Relaxed structures: amorphous Sb12Te58Se30

A learned potential made each cell by melting and quenching, and DFT then relaxed it at 0 K.

A cell of the glass, with its volume free (12 Sb, 30 Se and 58 Te atoms), relaxed in r2SCAN+rVV10:
100
Lattice="15.0941 0 0 0 15.0941 0 0 0 15.0941" pbc="T T T"
Te 10.779 10.066 0.188
Te 2.399 13.91 0.198
Te 12.215 14.086 0.57
Te 2.372 8.113 0.738
Te 9.557 13.505 1.121
Te 9.37 6.732 1.241
Te 0.035 5.137 1.409
Te 8.187 0.859 1.516
Sb 3.599 2.104 1.504
Se 13.546 10.475 1.516
Se 6.13 3.153 1.799
Te 4.984 12.131 1.825
Te 0.742 0.354 1.863
Se 12.128 2.32 1.905
Te 7.313 10.725 2.333
Te 13.109 6.459 2.732
Se 5.73 6.705 2.789
Te 10.134 8.973 2.764
Se 1.88 10.906 2.876
Sb 13.135 12.674 2.958
Te 3.788 8.383 3.123
Te 9.114 4.892 3.288
Se 2.927 3.706 3.475
Te 14.857 9.566 3.493
Te 4.999 14.321 3.611
Se 7.473 14.968 3.766
Sb 11.972 4.156 3.88
Se 10.872 11.845 3.944
Sb 5.373 4.388 3.998
Te 14.638 2.925 4.327
Te 1.84 12.878 4.555
Se 7.083 9.847 4.814
Te 12.287 0.246 4.869
Te 1.202 6.59 5.174
Te 9.665 6.899 5.47
Sb 5.256 11.342 5.831
Se 9.79 2.232 5.94
Te 10.952 13.347 6.257
Te 14.678 0.653 6.42
Se 5.886 2.098 6.528
Te 14.937 4.549 6.578
Te 12.008 5.653 6.615
Te 3.45 6.226 6.686
Se 6.89 13.231 6.74
Te 1.465 10.974 6.773
Te 13.911 11.804 6.933
Te 2.467 2.246 7.012
Se 3.141 14.866 7.055
Te 7.865 3.511 7.158
Te 11.22 8.812 7.222
Te 9.172 10.746 7.411
Te 11.585 2.592 7.836
Se 5.179 9.875 8.027
Sb 5.596 15.066 8.088
Te 7.119 8.164 8.162
Se 14.293 13.936 8.327
Se 0.452 8.658 8.372
Te 11.376 15.017 8.922
Se 5.791 6.055 8.961
Te 2.448 7.397 9.11
Te 8.535 0.159 9.162
Te 2.867 3.293 9.627
Se 12.622 6.316 9.831
Te 0.683 4.927 9.93
Te 10.421 7.604 10.036
Te 13.892 2.595 10.132
Te 9.687 11.552 10.061
Te 7.92 2.483 10.47
Se 0.442 11.5 10.624
Te 7.224 12.692 10.676
Te 3.474 11.173 10.885
Sb 13.697 9.682 11.052
Te 1.982 14.695 11.113
Te 11.832 4.065 11.368
Sb 5.748 7.115 11.485
Se 5.972 10.604 11.636
Se 7.585 5.225 12.226
Se 2.999 9.002 12.155
Se 3.882 5.595 12.415
Te 4.326 13.942 12.413
Sb 14.618 13.139 12.452
Te 9.892 6.54 12.685
Se 12.533 11.376 12.656
Se 7.674 1.376 12.839
Se 14.966 8.309 12.926
Te 1.719 1.897 13.031
Te 11.19 1.671 13.074
Te 5.123 1.439 13.287
Te 8.588 13.287 13.486
Te 13.717 4.755 13.996
Te 12.788 7.447 14.015
Te 8.289 10.566 14.072
Se 6.128 8.039 14.389
Sb 4.194 9.78 14.389
Se 6.952 4.48 14.486
Se 0.857 12.093 14.49
Te 14.584 1.391 14.611
Se 2.492 3.799 14.943
Sb 11.136 3.644 15.042
Sb 4.673 5.845 14.952

A cell of the glass, with its volume free (12 Sb, 30 Se and 58 Te atoms), relaxed in r2SCAN+rVV10:
100
Lattice="15.0495 0 0 0 15.0495 0 0 0 15.0495" pbc="T T T"
Se 8.045 7.12 0.353
Se 9.7 10.221 0.564
Se 11.83 7.067 0.774
Te 4.551 8.225 0.941
Te 4.624 5.4 1.099
Te 7.042 0.37 1.196
Se 3.702 12.096 1.276
Te 13.132 3.653 1.618
Te 3.218 0.894 1.699
Se 1.116 2.345 1.779
Te 0.859 6.353 1.921
Te 13.395 14.208 1.878
Sb 9.273 12.632 2.083
Te 14.658 9.958 2.22
Sb 11.132 9.452 2.621
Se 8.871 4.143 2.712
Sb 7.23 6.226 2.675
Te 5.545 2.234 2.752
Te 0.355 12.554 2.853
Te 5.046 13.278 3.102
Te 9.344 0.246 3.549
Te 6.706 10.947 3.468
Te 3.655 4.768 3.717
Se 11.087 11.8 3.732
Te 3.239 7.929 3.934
Sb 0.179 1.257 4.034
Te 8.826 8.325 4.053
Se 12.772 2.154 4.17
Te 14.729 5.256 4.281
Te 13.682 8.924 4.633
Te 3.022 10.581 4.758
Se 5.762 5.028 5.109
Te 11.188 6.259 5.079
Te 9.367 4.149 5.205
Te 11.473 0.033 5.322
Se 1.044 3.397 5.389
Te 6.798 1.146 5.514
Se 7.493 11.406 5.887
Te 13.966 12.028 6.109
Te 2.516 14.088 6.223
Te 2.181 6.988 6.566
Sb 0.877 9.664 6.612
Te 4.649 2.542 6.798
Te 7.475 7.293 6.807
Se 9.818 13.441 6.946
Se 12.689 5.286 7.002
Te 14.939 14.452 7.133
Se 5.63 11.953 7.179
Sb 4.411 9.535 7.342
Te 9.92 8.517 7.546
Se 7.966 0.852 8.017
Te 13.72 8.413 8.227
Te 3.594 0.421 8.315
Te 11.023 1.861 8.602
Te 10.755 4.874 8.656
Se 2.432 10.45 8.722
Te 12.952 11.118 8.676
Te 11.641 13.929 8.67
Se 6.648 6.187 8.941
Se 13.533 2.123 8.99
Te 6.854 3.002 8.968
Te 1.251 6.907 9.419
Se 3.253 5.112 9.453
Se 14.691 4.85 9.568
Te 6.886 13.392 9.792
Te 9.185 9.881 9.874
Te 5.76 8.473 9.971
Sb 12.61 6.033 10.734
Se 8.92 3.37 10.76
Se 11.454 10.288 11.011
Te 0.509 14.613 11.127
Te 5.924 11.241 11.331
Te 11.535 13.514 11.537
Sb 13.868 1.914 11.624
Se 3.871 1.974 11.811
Te 3.381 4.504 11.918
Te 14.829 10.547 11.918
Se 11.394 0.973 11.954
Te 3.413 8.1 12.054
Te 7.364 14.825 12.135
Te 7.559 4.973 12.215
Se 3.744 12.017 12.393
Se 12.257 4.297 12.56
Se 10.124 7.508 12.575
Te 14.483 7.843 12.899
Te 2.012 0.737 13.143
Sb 8.747 12.572 13.238
Te 5.872 7.939 13.4
Se 6.514 3.245 13.765
Sb 11.76 8.973 14.015
Te 0.72 11.699 14.251
Sb 4.877 13.435 14.286
Te 14.317 14.127 14.273
Sb 10.062 5.659 14.411
Te 1.911 8.153 14.529
Te 14.771 5.04 14.724
Te 8.653 2.208 14.807
Te 12.31 1.703 14.908
Se 6.833 11.85 14.915
Se 10.137 13.972 14.943

A cell of the glass, with its volume free (12 Sb, 30 Se and 58 Te atoms), relaxed in r2SCAN+rVV10:
100
Lattice="15.0271 0 0 0 15.0271 0 0 0 15.0271" pbc="T T T"
Te 8.42 4.61 0.191
Se 4.569 2.622 0.293
Te 10.795 9.108 0.341
Te 5.47 7.596 0.395
Te 12.896 13.051 0.441
Se 11.717 2.326 0.939
Te 13.682 9.927 0.899
Te 12.549 5.298 1.19
Te 0.239 1.905 1.272
Te 2.131 10.586 1.442
Te 9.215 2.333 1.504
Se 7.646 13.568 1.5
Se 3.432 6.301 1.614
Te 14.441 7.346 1.836
Te 9.136 6.595 2.024
Sb 6.805 11.101 2.012
Te 14.907 14.137 2.225
Te 5.753 3.24 2.522
Se 4.327 14.465 2.473
Te 11.144 12.159 2.562
Se 6.775 7.435 2.658
Te 4.195 10.897 3.336
Te 0.182 11.273 3.398
Se 10.607 14.381 3.711
Se 3.547 3.218 3.756
Te 11.588 4.833 3.779
Sb 6.541 14.598 3.848
Sb 2.795 0.679 4.178
Se 13.04 2.765 4.313
Sb 0.13 4.257 4.469
Te 4.079 8.148 4.643
Se 6.78 12.07 4.627
Te 9.613 10.452 4.737
Te 12.001 8.971 4.921
Se 1.569 8.203 5.094
Se 7.19 3.829 5.306
Te 9.317 2.249 5.365
Te 1.908 12.471 5.396
Te 7.666 8.368 5.88
Se 4.625 0.225 6.007
Te 4.567 5.337 5.988
Se 14.078 14.954 5.978
Te 11.676 14.1 6.067
Se 1.419 2.805 6.226
Se 14.072 5.739 6.301
Se 9.5 6.411 6.522
Te 8.121 0.429 7.114
Te 14.856 11.688 7.212
Sb 5.965 2.254 7.285
Te 11.372 7.913 7.348
Sb 1.78 9.674 7.367
Te 14.252 2.057 7.567
Te 10.718 3.881 7.648
Sb 1.261 5.933 7.642
Te 9.73 11.671 7.591
Te 6.191 6.625 7.83
Te 7.36 10.309 8.343
Se 0.262 8.054 8.812
Te 4.485 13.13 8.893
Se 4.614 8.321 8.962
Te 0.846 0.262 9.222
Se 11.971 1.095 9.283
Te 8.46 3.928 9.27
Se 12.114 5.075 9.64
Te 2.744 2.421 9.655
Te 13.16 10.487 9.671
Te 12.676 13.356 9.682
Te 5.375 0.564 9.911
Te 0.58 4.332 9.931
Se 2.332 10.838 10.273
Te 10.026 12.825 10.288
Te 6.396 11.875 10.51
Sb 8.856 1.384 10.749
Te 10.427 6.41 11.087
Te 2.273 13.292 11.201
Sb 12.886 2.416 11.337
Sb 5.85 8.496 11.336
Te 2.317 6.609 11.416
Te 4.255 4.505 11.587
Sb 0.226 10.149 11.649
Se 6.396 5.945 11.708
Te 12.558 7.858 11.946
Te 6.816 2.514 12.412
Se 10.495 2.613 12.495
Se 1.856 1.09 12.606
Se 8.654 14.191 12.681
Se 3.692 8.375 12.808
Se 13.406 0.319 12.884
Se 0.358 12.396 12.874
Se 13.662 5.757 13.193
Te 4.77 13.714 13.325
Te 11.078 11.096 13.38
Te 8.192 11.206 13.461
Te 8.241 8.432 13.892
Sb 11.193 0.449 14.144
Te 0.701 6.807 14.191
Te 6.978 0.264 14.358
Te 5.132 11.164 14.409
Te 2.11 0.391 14.965
Te 2.734 4.493 15.022

A cell of the glass, with its volume free (12 Sb, 30 Se and 58 Te atoms), relaxed in r2SCAN+rVV10:
100
Lattice="14.9813 0 0 0 14.9813 0 0 0 14.9813" pbc="T T T"
Sb 14.427 3.388 0.068
Se 14.473 5.997 0.161
Te 11.812 6.793 0.222
Te 9.088 8.048 0.207
Se 11.879 11.303 0.179
Te 0.303 14.763 0.259
Te 5.693 2.622 0.491
Te 7.361 13.729 0.545
Te 10.328 2.871 0.868
Se 1.891 3.56 1.202
Te 3.769 9.268 1.707
Se 8.674 4.556 1.89
Te 11.938 13.273 1.898
Te 14.353 9.361 2.047
Te 2.939 12.204 1.985
Te 4.766 6.307 2.083
Se 8.889 11.272 2.223
Se 14.354 13.265 2.519
Te 5.366 13.854 2.73
Te 7.671 0.87 2.775
Te 0.279 6.946 2.946
Sb 9.699 8.798 3.1
Te 1.751 1.26 3.276
Te 13.177 3.405 3.251
Se 12.311 9.816 3.463
Sb 6.693 10.956 3.565
Se 7.165 8.353 3.742
Se 3.113 5.461 3.936
Se 11.925 1.228 3.98
Te 10.45 5.882 4.117
Te 4.285 1.501 4.384
Se 9.004 14.503 4.529
Se 6.858 4.347 4.67
Te 3.917 9.268 4.717
Te 2.783 11.782 4.872
Te 0.125 3.561 5.218
Te 0.953 14.475 5.375
Te 1.37 7.777 5.52
Se 12.557 13.101 5.55
Sb 9.304 1.801 5.78
Sb 4.604 4.617 5.944
Sb 7.926 6.398 5.902
Te 10.521 9.486 5.962
Te 7.667 11.791 6.141
Te 12.15 6.749 6.231
Te 14.764 9.906 6.202
Sb 12.853 0.562 6.404
Se 5.31 6.973 6.84
Se 13.327 4.482 6.889
Te 2.869 0.736 7.001
Te 6.717 1.809 7.108
Se 8.23 9.505 7.201
Se 10.554 0.679 7.736
Te 12.02 11.958 7.805
Se 6.418 14.362 7.837
Se 8.686 4.813 7.885
Te 4.5 11.004 8.079
Te 1.708 3.976 8.528
Te 14.904 9.637 9.029
Te 9.848 6.773 9.098
Se 1.317 0.349 9.233
Te 0.787 12.286 9.236
Te 3.394 8.785 9.352
Se 13.384 13.438 9.359
Te 4.117 3.073 9.493
Se 1.443 6.253 9.617
Te 5.653 7.178 9.706
Te 12.643 3.316 9.788
Se 9.269 12.984 10.021
Se 11.132 9.772 10.056
Te 8.829 2.192 10.231
Sb 6.988 14.208 10.384
Sb 8.546 10.508 10.537
Te 5.416 11.808 10.671
Te 12.663 5.88 10.848
Te 3.271 0.699 10.855
Te 11.218 1.747 11.619
Te 8.763 6.399 11.63
Se 7.278 3.32 11.898
Te 0.312 6.124 11.93
Te 2.27 12.471 12.202
Te 11.998 8.937 12.394
Te 14.796 0.614 12.492
Se 0.413 3.157 12.524
Te 6.379 7.946 12.459
Te 14.746 9.357 12.499
Sb 10.903 12.47 12.943
Se 3.908 4.936 12.988
Te 6.202 1.249 13.127
Se 8.875 10.789 13.125
Te 3.596 8.794 13.639
Te 11.294 4.459 13.705
Te 0.022 11.894 13.796
Te 6.063 11.852 13.761
Sb 3.142 2.653 14.025
Se 9.696 14.472 14.032
Se 3.838 13.198 14.23
Te 12.528 0.129 14.553
Sb 2.774 6.35 14.838
Te 7.419 5.843 14.899

A cell of the glass, with its volume free (12 Sb, 30 Se and 58 Te atoms), relaxed in r2SCAN+rVV10:
100
Lattice="15.0074 0 0 0 15.0074 0 0 0 15.0074" pbc="T T T"
Se 9.369 2.071 0.105
Se 12.663 0.934 0.16
Se 0.579 3.483 0.348
Se 7.715 7.768 0.394
Se 4.08 7.118 0.458
Te 14.095 13.916 0.591
Te 14.613 6.449 0.727
Te 3.423 10.336 0.804
Se 6.223 2.22 1.008
Se 3.941 2.951 1.172
Te 2.931 13.051 1.28
Te 10.949 8.533 1.425
Te 12.085 4.891 1.495
Te 9.265 11.396 1.623
Te 13.681 8.964 1.746
Te 7.562 13.606 1.998
Sb 5.902 7.919 2.189
Sb 13.952 2.937 2.285
Te 10.027 2.95 2.443
Te 2.02 5.812 2.744
Te 1.048 0.54 2.842
Te 1.785 9.506 3.03
Se 6.221 5.498 3.232
Sb 1.088 12.299 3.389
Te 6.835 1.986 3.492
Te 11.207 14.771 3.539
Sb 3.26 2.311 3.618
Te 9.703 6.935 3.688
Se 4.909 0.293 3.831
Te 11.626 11.988 3.793
Sb 5.474 11.505 4.045
Se 0.262 4.541 4.121
Se 7.699 10.078 4.086
Te 4.149 5.443 4.725
Te 13.067 6.631 4.856
Te 8.924 14.697 5.149
Se 0.164 0.304 5.286
Te 4.081 9.185 5.306
Se 2.655 12.86 5.397
Se 0.119 7.993 5.548
Te 11.17 8.676 5.574
Te 13.16 1.799 5.732
Te 13.746 12.039 5.745
Se 9.572 4.027 5.889
Te 8.045 6.128 6.024
Se 6.132 12.507 6.345
Sb 7.791 10.521 6.717
Se 4.893 2.051 6.818
Se 1.541 6.629 6.836
Sb 1.913 10.832 6.946
Se 5.972 8.566 7.014
Te 10.081 13.159 7.156
Te 14.801 3.44 7.392
Te 12.872 10.105 7.549
Te 8.83 2.458 7.808
Te 9.528 7.379 8.052
Te 5.959 3.847 8.306
Te 3.839 0.446 8.487
Se 3.505 4.864 8.642
Se 0.231 12.411 8.618
Se 3.752 11.348 8.768
Te 12.4 4.17 8.89
Se 0.68 1.626 9.017
Te 1.342 7.921 9.213
Se 5.995 14.249 9.295
Te 9.071 14.262 9.533
Te 13.646 14.983 9.582
Te 10.67 10.688 9.719
Te 12.843 6.8 9.787
Sb 3.999 7.079 9.854
Te 7.859 6.108 10.058
Te 6.98 9.811 10.101
Te 2.134 12.78 10.233
Te 9.51 3.817 10.296
Te 11.362 13.42 10.892
Te 13.264 9.822 11.031
Te 0.442 4.225 11.065
Sb 5.788 0.963 11.27
Te 11.915 1.353 11.348
Te 4.789 10.677 11.744
Te 8.806 10.679 12.007
Te 0.761 8.85 12.195
Se 3.319 6.345 12.256
Te 14.025 6.363 12.418
Te 9.715 7.646 12.404
Se 1.757 11.42 12.4
Te 2.703 3.466 12.485
Se 3.947 14.584 12.487
Te 1.569 0.799 12.784
Se 10.526 5.133 12.92
Se 7.594 14.891 12.875
Te 6.441 4.366 13.063
Te 13.929 2.422 13.328
Sb 5.746 7.103 13.435
Te 11.994 8.861 13.513
Te 6.14 11.201 14.121
Se 12.733 12.138 14.239
Te 10.345 12.896 14.482
Sb 5.861 14.089 14.709
Sb 8.703 4.611 14.762

A cell of the glass, with its volume free (12 Sb, 30 Se and 58 Te atoms), relaxed in r2SCAN+rVV10:
100
Lattice="14.9817 0 0 0 14.9817 0 0 0 14.9817" pbc="T T T"
Se 14.126 9.421 0.139
Te 2.328 11.571 0.12
Te 7.535 13.481 0.115
Te 11.123 6.119 0.161
Se 7.123 10.598 0.269
Te 4.887 14.171 0.916
Te 10.604 1.8 0.951
Te 5.782 1.909 1.521
Sb 1.746 2.344 1.549
Se 1.776 14.525 1.514
Te 13.248 3.733 1.907
Se 2.551 7.881 1.893
Se 5.815 5.054 1.994
Se 1.873 5.034 2.085
Sb 14.901 7.731 2.074
Se 2.741 10.224 2.417
Te 9.702 12.413 2.429
Te 13.738 13.424 2.401
Te 11.58 7.311 2.616
Se 9.025 3.766 2.919
Te 8.638 8.361 2.902
Te 5.929 9.504 3.106
Se 14.703 2.07 3.242
Te 12.129 11.307 3.216
Se 3.54 2.067 3.479
Te 2.57 13.403 3.634
Sb 3.87 4.692 3.774
Sb 7.383 5.512 4.123
Te 7.751 0.903 4.284
Te 0.291 9.684 4.262
Sb 11.032 4.129 4.505
Te 14.251 6.045 5.047
Sb 10.11 14.505 5.044
Te 0.207 13.358 5.141
Te 5.186 7.777 5.171
Se 11.645 1.613 5.386
Se 6.354 14.135 5.524
Se 6.078 3.719 5.636
Te 9.184 8.843 5.574
Te 7.614 11.216 5.584
Te 1.757 7.11 5.821
Te 12.996 8.867 5.819
Te 14.508 3.468 6.112
Se 9.562 5.445 6.172
Te 11.861 11.472 6.174
Se 0.616 0.639 6.336
Te 3.176 10.918 6.604
Se 2.556 4.705 6.839
Te 3.393 0.636 7.111
Te 4.984 5.33 7.506
Te 5.615 9.242 7.689
Se 9.678 14.471 7.663
Te 6.171 0.395 7.879
Te 11.482 6.813 8.025
Te 8.659 12.186 8.196
Se 13.825 3.84 8.592
Se 7.768 7.903 8.58
Sb 11.93 2.054 8.702
Te 8.871 3.703 8.743
Sb 1.745 9.723 8.708
Se 10.737 10.726 8.691
Se 0.022 11.769 8.724
Se 3.985 7.623 8.973
Sb 4.628 12.497 8.99
Te 13.989 14.967 9.016
Se 2.818 14.357 9.302
Te 12.867 8.678 9.672
Sb 9.846 6.027 10.261
Te 1.223 6.249 10.327
Te 5.756 2.282 10.52
Se 3.352 10.732 10.576
Te 0.818 2.061 10.835
Se 7.185 8.862 10.788
Te 8.553 2.235 11.09
Te 12.564 13.735 11.061
Sb 14.463 11.627 11.217
Te 8.802 13.503 11.248
Se 11.582 2.523 11.342
Te 2.786 4.221 11.292
Sb 5.851 6.7 11.448
Te 6.078 13.066 11.598
Se 11.747 4.884 11.678
Te 9.957 10.902 11.769
Te 11.46 8.16 12.018
Te 1.88 13.118 12.148
Se 14.728 6.963 12.361
Te 4.931 0.856 12.761
Se 7.884 5.555 12.906
Te 0.784 0.488 13.108
Te 5.648 10.171 13.18
Se 4.653 7.762 13.486
Te 1.269 9.405 13.72
Te 11.852 0.358 13.927
Te 8.902 7.527 14.159
Te 14.249 3.502 14.31
Te 4.329 3.169 14.351
Te 0.911 5.8 14.365
Te 8.077 1.364 14.689
Te 10.148 11.356 14.67
Te 12.714 12.745 14.685
